Relaxed crystal structures

Ti3Sn (Pm-3m), relaxed in r2SCAN:
{"group": "Pm-3m", "cell": {"a": 4.192}, "sites": [["Ti", "3c", 0, 0.5, 0.5], ["Sn", "1a", 0, 0, 0]]}
